Relaxed structures from a DFT study of a regular Si atom (as a self-trapping site) near the interface of monoclinic HfO2(001) on amorphous SiO2

They can include metastable forms and reference structures, such as a clean host or a free molecule. Learned potentials proposed many of the starting structures, and made any amorphous part.

A periodic cell (Hf50O178Si39, charge -2), relaxed in r2SCAN:
267
Lattice="11.4649 0 0 0.1224 11.5557 0 0 0 26.6217" pbc="T T T"
O 10.502 1.845 0.107
O 0.546 4.091 0.059
O 2.88 8.654 0.106
O 7.943 8.838 0.117
O 3.459 11.322 0.089
O 1.161 6.744 0.19
O 6.17 4.176 0.296
O 2.782 2.297 0.516
O 9.662 5.311 0.54
O 0.593 9.32 0.54
O 7.462 0.249 0.632
Hf 5.683 11.413 0.713
O 5.444 7.008 0.807
Hf 3.528 6.794 1.002
Hf 9.996 9.029 0.998
Hf 0.786 2.241 1.238
Hf 7.767 4.504 1.254
Hf 9.13 0.798 1.421
Hf 4.748 3.208 1.396
Hf 0.144 5.601 1.603
Hf 2.417 10.114 1.578
O 3.602 4.889 1.73
Hf 6.829 7.99 1.701
O 1.191 0.319 1.772
O 8.323 2.699 1.794
O 5.862 9.731 1.881
O 10.631 7.365 2
O 5.489 1.453 2.353
O 10.15 10.697 2.405
O 0.926 3.787 2.541
O 7.769 6.174 2.478
O 3.306 8.376 2.578
O 10.817 1.759 2.737
O 8.623 8.687 2.725
O 6.307 4.032 2.817
O 1.714 6.312 2.794
O 3.885 10.991 2.764
O 3.59 2.885 3.25
O 8.168 0.579 3.294
O 10.371 5.152 3.269
O 1.297 9.774 3.336
O 5.929 7.614 3.525
Hf 0.215 0.024 3.685
Hf 7.155 2.311 3.704
Hf 2.632 4.639 3.701
Hf 9.507 7.003 3.746
Hf 4.854 9.372 3.764
Hf 3.985 1.071 4.044
Hf 8.687 10.308 4.129
Hf 10.857 3.355 4.172
Hf 6.344 5.702 4.204
Hf 1.784 7.947 4.177
O 1.947 0.839 4.371
O 4.335 5.447 4.427
O 6.662 10.08 4.439
O 8.852 3.07 4.489
O 11.241 7.64 4.544
O 5.884 1.341 5.036
O 1.325 3.649 5.078
O 8.257 5.945 5.139
O 10.571 10.565 5.067
O 3.669 8.285 5.158
O 11.152 1.479 5.328
O 4.38 10.757 5.342
O 6.608 3.81 5.384
O 2.069 6.082 5.377
O 8.956 8.412 5.368
O 3.608 2.017 5.925
O 8.289 11.303 5.934
O 10.509 4.286 5.999
O 5.969 6.58 6.066
O 1.4 8.866 6.07
Hf 1.594 1.756 6.29
Hf 6.291 10.988 6.313
Hf 8.482 4.064 6.393
Hf 3.934 6.389 6.366
Hf 10.849 8.592 6.419
Hf 9.9 0.434 6.749
Hf 5.327 2.78 6.733
Hf 0.783 5.047 6.774
Hf 7.73 7.355 6.841
Hf 3.141 9.709 6.776
O 2.07 11.434 6.976
O 8.93 2.235 7.128
O 4.315 4.543 7.068
O 11.155 6.721 7.091
O 6.697 9.132 7.058
O 6.208 1.066 7.67
O 1.67 3.336 7.671
O 10.897 10.288 7.676
O 8.583 5.638 7.814
O 3.997 7.957 7.751
O 0.079 1.304 7.938
O 4.807 10.572 7.91
O 6.999 3.639 7.999
O 2.404 5.947 7.994
O 9.337 8.214 8.01
O 8.817 0.11 8.527
O 4.343 2.515 8.555
O 11.239 4.712 8.671
O 6.686 7.086 8.688
O 2.326 9.534 8.702
Hf 5.667 8.859 8.936
Hf 1.119 11.166 8.91
Hf 7.849 1.897 8.962
Hf 3.324 4.255 8.962
Hf 10.354 6.498 9.162
Hf 4.685 0.651 9.315
O 0.448 7.81 9.289
Hf 0.119 2.848 9.379
Hf 2.431 7.591 9.393
Hf 9.4 9.844 9.351
Hf 7.115 5.229 9.47
O 2.675 0.525 9.553
O 7.383 9.612 9.679
O 9.573 2.485 9.835
O 5.076 5.012 9.767
O 1.98 3.274 10.239
O 11.292 10.18 10.239
O 6.545 0.894 10.33
O 4.438 7.847 10.374
O 0.465 1.006 10.549
O 8.963 5.401 10.451
O 5.107 10.281 10.496
O 7.28 3.332 10.585
O 2.817 5.725 10.564
O 9.609 8.009 10.67
O 0.116 6.203 11.043
O 4.262 1.71 11.062
O 8.984 10.988 11.11
O 11.197 3.554 11.347
O 2.068 8.448 11.317
O 6.716 6.187 11.469
Hf 2.308 1.332 11.573
Hf 9.162 3.63 11.635
Hf 4.687 6.077 11.559
Hf 11.489 8.304 11.552
Hf 7.056 10.498 11.581
Hf 1.278 4.787 11.765
Hf 10.636 0 11.863
Hf 3.862 9.402 11.902
Hf 5.99 2.206 11.973
O 2.894 11.072 12.073
Hf 8.424 7.063 12.335
O 7.56 8.796 12.337
O 4.996 4.01 12.43
O 10.976 9.851 12.708
O 9.639 1.646 12.831
O 2.48 3.063 12.79
O 7.254 0.605 12.901
O 4.289 7.673 12.995
O 7.617 3.058 13.113
O 9.438 5.02 13.068
O 5.422 10.399 13.054
O 0.716 0.774 13.178
O 3.234 5.491 13.192
O 10.514 7.259 13.223
Si 3.694 3.902 13.426
O 4.901 1.451 13.582
O 0.617 5.116 13.579
Si 8.249 1.661 13.664
Si 10.655 5.748 13.894
O 1.579 9.978 14.207
Si 5.199 11.532 14.213
O 8.081 6.966 14.331
Si 3.737 6.847 14.433
Si 0.837 11.414 14.494
O 2.189 7.506 14.683
O 3.979 3.633 14.953
O 3.937 10.98 15.05
O 10.784 11.132 15.067
O 8.192 1.595 15.29
Si 1.554 8.813 15.337
O 6.191 0.021 15.403
O 10.479 5.456 15.498
O 8.909 9.208 15.518
Si 8.23 7.727 15.72
O 1.556 0.441 15.773
O 11.471 8.663 15.79
Si 10.338 9.822 15.932
Si 6.873 1.231 16.204
Si 2.906 11.03 16.265
O 5.929 2.547 16.388
Si 4.588 3.457 16.415
O 6.781 7.868 16.407
O 2.395 9.508 16.573
O 9.074 6.985 16.931
O 4.87 4.933 16.996
Si 10.292 5.935 17.021
O 3.412 2.772 17.288
O 10.273 10.294 17.474
O 3.41 0.133 17.602
O 0.175 6.655 17.572
O 7.217 0.698 17.701
O 4.587 7.611 17.658
Si 6.072 8.267 17.776
O 6.242 9.857 17.919
Si 4.212 6.053 17.956
O 2.617 5.919 18.081
O 10.029 4.756 18.164
Si 3.055 1.564 18.277
O 1.49 1.592 18.663
Si 7.022 11.021 18.72
Si 1.232 6.384 18.751
Si 10.066 10.534 19.037
O 6.666 7.653 19.177
O 4.882 5.701 19.392
O 8.465 10.583 19.35
O 10.687 0.349 19.463
O 4.001 1.726 19.573
Si 10.706 4.403 19.624
O 1.427 7.714 19.641
O 0.644 5.212 19.705
Si 0.353 1.447 19.803
O 11.02 2.842 19.875
O 10.786 9.341 19.884
O 5.979 11.382 19.906
Si 6.123 6.441 20.093
O 7.354 5.435 20.335
O 1.824 10.158 20.436
Si 0.771 8.915 20.476
Si 4.814 0.82 20.628
O 9.782 4.839 20.891
O 1.136 1.029 21.189
O 3.655 0.063 21.517
O 5.798 1.779 21.465
Si 8.327 5.003 21.547
O 5.527 6.875 21.552
Si 2.179 11.282 21.564
O 5.222 4.241 22.011
O 0.591 8.494 22.041
O 7.747 3.589 22.154
Si 6.232 3.025 22.368
Si 5.053 5.741 22.608
O 8.309 6.177 22.695
O 1.718 10.643 23.006
O 3.56 5.881 23.142
Si 0.76 9.357 23.401
O 6.046 2.468 23.886
O 6.023 5.831 23.9
O 10.776 9.826 23.922
Si 7.418 6.607 24.004
O 10.132 0.709 24.333
O 7.135 8.172 24.258
O 11.258 2.988 24.421
O 1.719 4.697 24.364
O 8.285 10.416 24.503
O 3.528 1.442 24.593
Si 3.227 5.2 24.589
O 1.345 8.449 24.603
O 10.72 5.505 24.763
Si 9.815 10.768 24.804
Si 4.807 2.439 24.906
O 4.148 3.904 24.929
Si 0.346 4.365 25.076
Si 11.101 1.613 25.213
O 8.168 6.032 25.322
Si 7.279 9.42 25.31
O 1.132 1.053 25.659
O 3.454 6.237 25.743
O 5.947 10.208 25.721
Si 9.71 6.229 25.794
Si 2.762 1.092 25.986
O 10.153 7.744 25.998
Si 1.381 8.236 26.206
O 5.227 1.843 26.37
O 9.99 10.764 26.417

A periodic cell (Hf50O178Si39, charge -2), relaxed in r2SCAN:
267
Lattice="11.4649 0 0 0.1224 11.5557 0 0 0 26.6217" pbc="T T T"
O 10.506 1.839 0.111
O 0.544 4.086 0.061
O 2.882 8.646 0.108
O 7.944 8.837 0.12
O 3.46 11.318 0.087
O 1.155 6.741 0.183
O 6.178 4.17 0.294
O 2.788 2.292 0.519
O 9.663 5.309 0.538
O 0.596 9.319 0.539
O 7.464 0.24 0.645
Hf 5.682 11.41 0.729
O 5.446 6.999 0.814
Hf 3.528 6.787 1.011
Hf 10.001 9.025 0.999
Hf 0.791 2.236 1.239
Hf 7.774 4.497 1.254
Hf 9.136 0.79 1.424
Hf 4.758 3.204 1.398
Hf 0.15 5.596 1.602
Hf 2.425 10.109 1.576
O 3.611 4.88 1.732
Hf 6.836 7.98 1.702
O 1.199 0.313 1.772
O 8.329 2.691 1.792
O 5.871 9.721 1.884
O 10.638 7.359 1.998
O 5.5 1.45 2.354
O 10.159 10.689 2.408
O 0.938 3.781 2.544
O 7.778 6.166 2.48
O 3.317 8.374 2.578
O 10.827 1.754 2.739
O 8.631 8.678 2.726
O 6.316 4.027 2.816
O 1.731 6.309 2.781
O 3.901 10.989 2.757
O 8.183 0.574 3.303
O 3.604 2.878 3.258
O 10.386 5.147 3.271
O 1.311 9.769 3.336
O 5.939 7.606 3.528
Hf 0.23 0.019 3.685
Hf 7.166 2.307 3.705
Hf 2.641 4.631 3.701
Hf 9.517 6.994 3.744
Hf 4.865 9.365 3.763
Hf 3.997 1.064 4.05
Hf 8.7 10.3 4.129
Hf 10.871 3.348 4.176
Hf 6.354 5.694 4.204
Hf 1.795 7.938 4.173
O 1.961 0.833 4.373
O 4.347 5.436 4.427
O 6.676 10.07 4.436
O 8.865 3.076 4.479
O 11.252 7.631 4.54
O 5.898 1.331 5.032
O 1.343 3.635 5.088
O 8.269 5.934 5.139
O 10.588 10.554 5.065
O 3.68 8.272 5.156
O 11.168 1.468 5.324
O 4.392 10.744 5.341
O 6.62 3.798 5.379
O 2.078 6.069 5.364
O 8.969 8.399 5.371
O 3.626 2 5.943
O 8.309 11.278 5.941
O 10.524 4.273 6.005
O 5.984 6.569 6.068
O 1.412 8.845 6.066
Hf 1.609 1.744 6.299
Hf 6.307 10.972 6.31
Hf 8.495 4.063 6.387
Hf 3.943 6.376 6.362
Hf 10.863 8.575 6.416
Hf 9.931 0.412 6.738
Hf 5.35 2.768 6.74
Hf 0.803 5.035 6.779
Hf 7.742 7.346 6.841
Hf 3.15 9.693 6.774
O 2.071 11.412 6.962
O 8.943 2.211 7.09
O 4.343 4.534 7.076
O 11.17 6.709 7.092
O 6.712 9.12 7.066
O 6.229 1.049 7.65
O 1.699 3.324 7.693
O 4.014 7.944 7.749
O 10.921 10.266 7.672
O 8.602 5.637 7.813
O 0.099 1.302 7.934
O 4.817 10.554 7.91
O 7.029 3.633 7.988
O 2.42 5.94 7.963
O 9.351 8.201 8.019
O 8.858 0.091 8.528
O 4.389 2.502 8.586
O 11.276 4.707 8.682
O 6.693 7.073 8.691
O 2.325 9.515 8.694
Hf 7.91 1.884 8.912
Hf 5.667 8.839 8.944
Hf 1.114 11.141 8.899
Hf 3.345 4.247 8.963
Hf 10.367 6.474 9.165
Hf 4.699 0.623 9.3
O 0.453 7.769 9.321
Hf 0.175 2.85 9.409
Hf 2.444 7.565 9.391
Hf 9.403 9.818 9.365
O 2.685 0.521 9.52
Hf 7.123 5.24 9.483
O 7.387 9.594 9.692
O 9.62 2.501 9.803
O 5.11 4.944 9.806
O 11.284 10.156 10.236
O 6.599 0.877 10.259
O 2.049 3.251 10.288
O 8.994 5.375 10.439
O 4.44 7.824 10.376
O 0.46 0.97 10.531
O 7.338 3.316 10.542
O 2.848 5.709 10.486
O 5.118 10.26 10.502
O 9.616 7.972 10.694
O 4.326 1.574 11.125
O 0.213 6.159 11.123
O 8.962 10.971 11.135
O 2.083 8.427 11.311
O 11.262 3.527 11.382
Hf 2.292 1.262 11.535
O 6.729 6.147 11.492
Hf 9.26 3.638 11.626
Hf 4.638 6.031 11.606
Hf 11.503 8.237 11.578
Hf 7.033 10.5 11.581
Hf 6.12 2.262 11.796
Hf 1.427 4.779 11.885
Hf 3.857 9.35 11.899
Hf 10.756 11.51 11.863
O 2.833 11.012 12.052
O 4.974 3.912 12.448
Hf 8.393 7.06 12.364
O 7.503 8.801 12.357
O 10.969 9.809 12.705
O 9.601 1.615 12.812
O 7.152 0.686 12.884
O 2.523 2.872 12.866
O 3.127 5.606 13.016
O 4.345 7.698 13.014
O 5.349 10.561 13.047
O 7.622 3.096 13.074
O 9.43 5.018 13.072
O 0.662 0.778 13.177
O 10.513 7.234 13.252
Si 3.963 3.159 13.505
O 4.806 1.675 13.649
Si 8.219 1.696 13.645
O 0.591 5.028 13.643
Si 10.653 5.721 13.913
Si 4.994 0.099 14.213
O 1.538 10.046 14.22
Si 3.577 6.715 14.33
O 8.052 6.966 14.349
Si 0.754 11.448 14.511
O 2.088 7.55 14.569
O 3.948 3.712 14.99
O 10.69 11.142 15.039
O 3.812 11.223 15.019
O 8.159 1.635 15.272
Si 1.529 8.842 15.304
O 6.106 0.151 15.382
O 10.428 5.448 15.515
O 8.874 9.201 15.543
Si 8.194 7.721 15.742
O 1.414 0.46 15.838
O 11.46 8.711 15.817
Si 10.297 9.838 15.94
Si 6.849 1.312 16.21
Si 2.818 11.091 16.269
O 5.929 2.638 16.406
O 6.743 7.87 16.419
Si 4.573 3.534 16.453
O 2.425 9.526 16.518
O 4.866 5 17.029
Si 10.252 5.931 17.033
O 9.028 6.976 16.954
O 3.411 2.82 17.321
O 10.237 10.336 17.474
O 3.337 0.174 17.609
O 0.127 6.668 17.578
O 7.192 0.739 17.687
O 4.545 7.678 17.667
Si 6.041 8.306 17.78
O 6.24 9.898 17.889
Si 4.171 6.121 17.961
O 2.58 5.959 18.073
O 10.002 4.75 18.176
Si 3.024 1.61 18.296
O 1.463 1.669 18.687
Si 1.193 6.406 18.748
Si 7.004 11.059 18.71
Si 10.044 10.572 19.04
O 6.623 7.71 19.195
O 4.825 5.778 19.411
O 8.444 10.635 19.352
O 10.677 0.381 19.463
O 3.976 1.748 19.589
Si 10.681 4.422 19.638
O 1.386 7.738 19.634
O 0.621 5.228 19.705
Si 0.332 1.481 19.827
O 10.985 2.866 19.926
O 10.756 9.376 19.889
O 5.951 11.406 19.89
Si 6.086 6.49 20.105
O 7.316 5.475 20.33
O 1.8 10.176 20.438
Si 0.741 8.938 20.477
Si 4.793 0.836 20.634
O 9.752 4.885 20.89
O 1.121 1.044 21.203
O 3.64 0.071 21.52
O 5.781 1.791 21.468
Si 8.294 5.036 21.538
O 5.511 6.904 21.579
Si 2.162 11.293 21.57
O 5.205 4.258 22.013
O 0.57 8.507 22.039
O 7.728 3.612 22.136
Si 6.217 3.042 22.365
Si 5.04 5.755 22.621
O 8.284 6.199 22.695
O 1.706 10.649 23.011
O 3.547 5.888 23.156
Si 0.751 9.36 23.404
O 6.046 2.481 23.884
O 6.011 5.834 23.913
O 10.768 9.822 23.933
Si 7.404 6.615 24.013
O 10.131 0.706 24.337
O 7.12 8.179 24.269
O 11.251 2.985 24.424
O 1.717 4.686 24.369
O 8.28 10.42 24.51
O 3.533 1.44 24.594
Si 3.221 5.196 24.598
O 1.346 8.45 24.601
O 10.719 5.503 24.762
Si 9.81 10.768 24.811
Si 4.811 2.439 24.909
O 4.146 3.902 24.936
Si 0.341 4.361 25.079
Si 11.103 1.61 25.216
O 8.166 6.036 25.322
Si 7.273 9.424 25.319
O 1.136 1.054 25.659
O 5.943 10.212 25.731
O 3.449 6.23 25.754
Si 9.708 6.229 25.793
Si 2.767 1.09 25.986
O 10.151 7.744 25.997
Si 1.383 8.233 26.204
O 5.232 1.839 26.371
O 9.989 10.764 26.423

A periodic cell (Hf50O178Si39, charge -1, net moment 1 μB), relaxed in r2SCAN:
267
Lattice="11.4649 0 0 0.1224 11.5557 0 0 0 26.6217" pbc="T T T"
O 10.497 1.842 0.103
O 0.54 4.087 0.055
O 2.88 8.652 0.102
O 7.939 8.833 0.111
O 3.453 11.32 0.088
O 1.168 6.74 0.195
O 6.163 4.173 0.294
O 2.782 2.296 0.515
O 9.653 5.307 0.534
O 0.59 9.315 0.537
O 7.457 0.245 0.631
Hf 5.679 11.406 0.703
O 5.45 7.003 0.792
Hf 3.534 6.791 0.981
Hf 9.993 9.024 0.99
Hf 0.782 2.237 1.229
Hf 7.762 4.5 1.248
Hf 9.127 0.793 1.413
Hf 4.74 3.205 1.39
Hf 0.14 5.596 1.596
Hf 2.412 10.109 1.572
O 3.597 4.892 1.731
Hf 6.827 7.989 1.693
O 1.186 0.313 1.771
O 8.314 2.694 1.794
O 5.856 9.726 1.88
O 10.628 7.361 1.999
O 5.483 1.452 2.354
O 10.145 10.693 2.405
O 0.921 3.783 2.537
O 7.764 6.171 2.475
O 3.299 8.367 2.576
O 10.813 1.756 2.733
O 8.619 8.682 2.722
O 6.301 4.031 2.815
O 1.697 6.304 2.809
O 3.879 10.985 2.764
O 3.581 2.88 3.246
O 8.162 0.573 3.293
O 10.362 5.145 3.264
O 1.292 9.767 3.336
O 5.92 7.606 3.518
Hf 0.209 0.016 3.676
Hf 7.149 2.305 3.692
Hf 2.627 4.635 3.696
Hf 9.504 6.995 3.736
Hf 4.847 9.364 3.757
Hf 3.981 1.066 4.033
Hf 8.681 10.304 4.119
Hf 10.855 3.351 4.159
Hf 6.337 5.699 4.193
Hf 1.779 7.941 4.172
O 1.942 0.832 4.371
O 4.33 5.44 4.435
O 6.656 10.071 4.439
O 8.848 3.065 4.488
O 11.236 7.632 4.549
O 5.878 1.334 5.033
O 1.318 3.643 5.075
O 8.249 5.939 5.136
O 10.564 10.557 5.067
O 3.664 8.277 5.164
O 11.145 1.472 5.324
O 4.372 10.748 5.343
O 6.602 3.804 5.379
O 2.067 6.077 5.393
O 8.949 8.405 5.369
O 3.603 2.016 5.92
O 8.282 11.298 5.932
O 10.506 4.288 5.995
O 5.966 6.579 6.066
O 1.396 8.864 6.075
Hf 1.591 1.749 6.276
Hf 6.285 10.984 6.301
Hf 8.481 4.058 6.374
Hf 3.934 6.385 6.365
Hf 10.845 8.591 6.409
Hf 9.894 0.427 6.734
Hf 5.32 2.777 6.716
Hf 0.778 5.044 6.765
Hf 7.727 7.353 6.826
Hf 3.139 9.701 6.772
O 2.07 11.427 6.981
O 8.928 2.23 7.126
O 4.309 4.541 7.077
O 11.16 6.725 7.104
O 6.693 9.127 7.064
O 6.199 1.067 7.666
O 1.665 3.335 7.666
O 10.893 10.286 7.676
O 8.582 5.637 7.806
O 3.994 7.95 7.766
O 0.074 1.296 7.928
O 4.805 10.57 7.91
O 6.997 3.638 7.99
O 2.4 5.942 8.025
O 9.334 8.212 8.012
O 8.809 0.106 8.525
O 4.336 2.514 8.547
O 11.23 4.707 8.673
O 6.681 7.078 8.691
O 2.333 9.529 8.722
Hf 7.84 1.888 8.944
Hf 5.668 8.854 8.928
Hf 1.115 11.158 8.901
Hf 3.308 4.236 8.955
Hf 10.355 6.503 9.151
Hf 4.678 0.651 9.298
Hf 0.095 2.833 9.349
O 0.458 7.813 9.306
Hf 9.395 9.844 9.343
Hf 7.134 5.219 9.434
Hf 2.436 7.589 9.4
O 2.668 0.529 9.552
O 7.377 9.612 9.685
O 9.555 2.482 9.834
O 5.077 5.01 9.771
O 1.954 3.254 10.223
O 11.286 10.175 10.238
O 6.535 0.886 10.327
O 8.956 5.396 10.44
O 4.448 7.833 10.406
O 0.455 1.004 10.539
O 5.096 10.282 10.491
O 7.261 3.333 10.575
O 2.817 5.692 10.62
O 9.602 8.015 10.671
O 4.251 1.732 11.047
O 0.08 6.204 11.031
O 8.98 10.982 11.119
O 11.176 3.53 11.34
O 2.081 8.423 11.356
Hf 2.298 1.355 11.546
Hf 4.734 6.05 11.509
O 6.727 6.184 11.471
Hf 11.488 8.317 11.539
Hf 9.143 3.631 11.625
Hf 7.058 10.498 11.579
Hf 1.221 4.769 11.722
Hf 10.632 0.007 11.858
Hf 3.859 9.445 11.896
Hf 5.991 2.201 11.951
O 2.881 11.084 12.055
Hf 8.439 7.072 12.326
O 7.546 8.79 12.342
O 4.984 4.014 12.444
O 11.007 9.864 12.709
O 9.631 1.645 12.837
O 2.461 3.121 12.763
O 7.235 0.621 12.903
O 7.608 3.071 13.102
O 9.48 5.015 13.055
O 4.304 7.72 13.072
O 5.415 10.418 13.052
O 0.728 0.757 13.168
O 10.514 7.279 13.227
O 3.325 5.511 13.349
Si 3.704 3.859 13.448
O 4.864 1.468 13.556
O 0.674 5.198 13.557
Si 8.239 1.675 13.667
Si 10.678 5.765 13.886
Si 5.067 0.004 14.206
O 1.604 9.931 14.234
Si 3.636 6.871 14.297
O 8.076 6.94 14.317
Si 0.849 11.387 14.478
O 2.264 7.485 14.912
O 3.924 3.541 14.973
O 3.938 10.976 15.042
O 10.804 11.105 15.067
O 8.181 1.627 15.293
O 6.166 0.085 15.405
Si 1.576 8.852 15.442
O 10.515 5.455 15.487
O 8.933 9.173 15.499
O 1.564 0.458 15.741
Si 8.236 7.701 15.707
O 11.496 8.663 15.851
Si 10.339 9.813 15.947
Si 6.864 1.278 16.218
Si 2.928 11.097 16.272
O 5.938 2.614 16.412
Si 4.582 3.498 16.428
O 6.777 7.859 16.377
O 2.412 9.584 16.642
O 4.801 5.055 16.82
O 9.065 6.947 16.916
Si 10.3 5.914 17.017
O 3.449 2.89 17.4
O 10.236 10.301 17.475
O 3.461 0.244 17.565
O 0.172 6.648 17.574
O 4.585 7.638 17.613
O 7.2 0.728 17.706
Si 6.085 8.277 17.755
Si 4.209 6.083 17.929
O 6.278 9.863 17.891
O 2.621 5.956 18.085
O 10.043 4.736 18.157
Si 3.078 1.628 18.321
O 1.507 1.612 18.67
Si 7.021 11.038 18.719
Si 1.225 6.389 18.76
Si 10.061 10.548 19.045
O 6.66 7.645 19.151
O 4.946 5.642 19.295
O 10.709 0.353 19.447
O 8.462 10.618 19.361
O 4.004 1.741 19.629
Si 10.715 4.395 19.626
O 1.412 7.72 19.644
O 0.656 5.201 19.7
Si 0.368 1.449 19.812
O 11.026 2.838 19.887
O 10.778 9.35 19.882
O 5.953 11.366 19.889
Si 6.139 6.414 20.056
O 7.376 5.428 20.318
O 1.823 10.157 20.443
Si 0.76 8.922 20.484
Si 4.822 0.806 20.657
O 9.794 4.843 20.888
O 1.149 1.026 21.193
O 3.662 0.045 21.537
O 5.835 1.741 21.484
Si 8.338 5.003 21.544
O 5.488 6.836 21.491
Si 2.183 11.274 21.577
O 5.227 4.211 21.988
O 0.577 8.494 22.043
O 7.758 3.59 22.151
Si 6.248 3.01 22.37
Si 5.046 5.714 22.577
O 8.312 6.186 22.68
O 1.712 10.637 23.015
O 3.556 5.853 23.12
Si 0.752 9.351 23.406
O 6.056 2.471 23.893
O 6.023 5.83 23.86
O 10.771 9.818 23.932
Si 7.415 6.607 23.989
O 7.129 8.17 24.249
O 10.129 0.704 24.33
O 11.249 2.986 24.416
O 1.719 4.687 24.363
O 8.28 10.415 24.501
O 3.53 1.439 24.59
Si 3.227 5.191 24.576
O 1.341 8.437 24.602
O 10.72 5.504 24.759
Si 9.809 10.767 24.804
Si 4.81 2.436 24.905
O 4.151 3.901 24.929
Si 0.343 4.362 25.07
Si 11.097 1.612 25.208
O 8.163 6.027 25.307
Si 7.274 9.415 25.302
O 1.13 1.059 25.661
O 3.457 6.238 25.724
O 5.942 10.201 25.718
Si 9.702 6.223 25.785
Si 2.761 1.091 25.982
O 10.149 7.737 25.999
Si 1.38 8.23 26.204
O 5.225 1.837 26.37
O 9.983 10.764 26.419
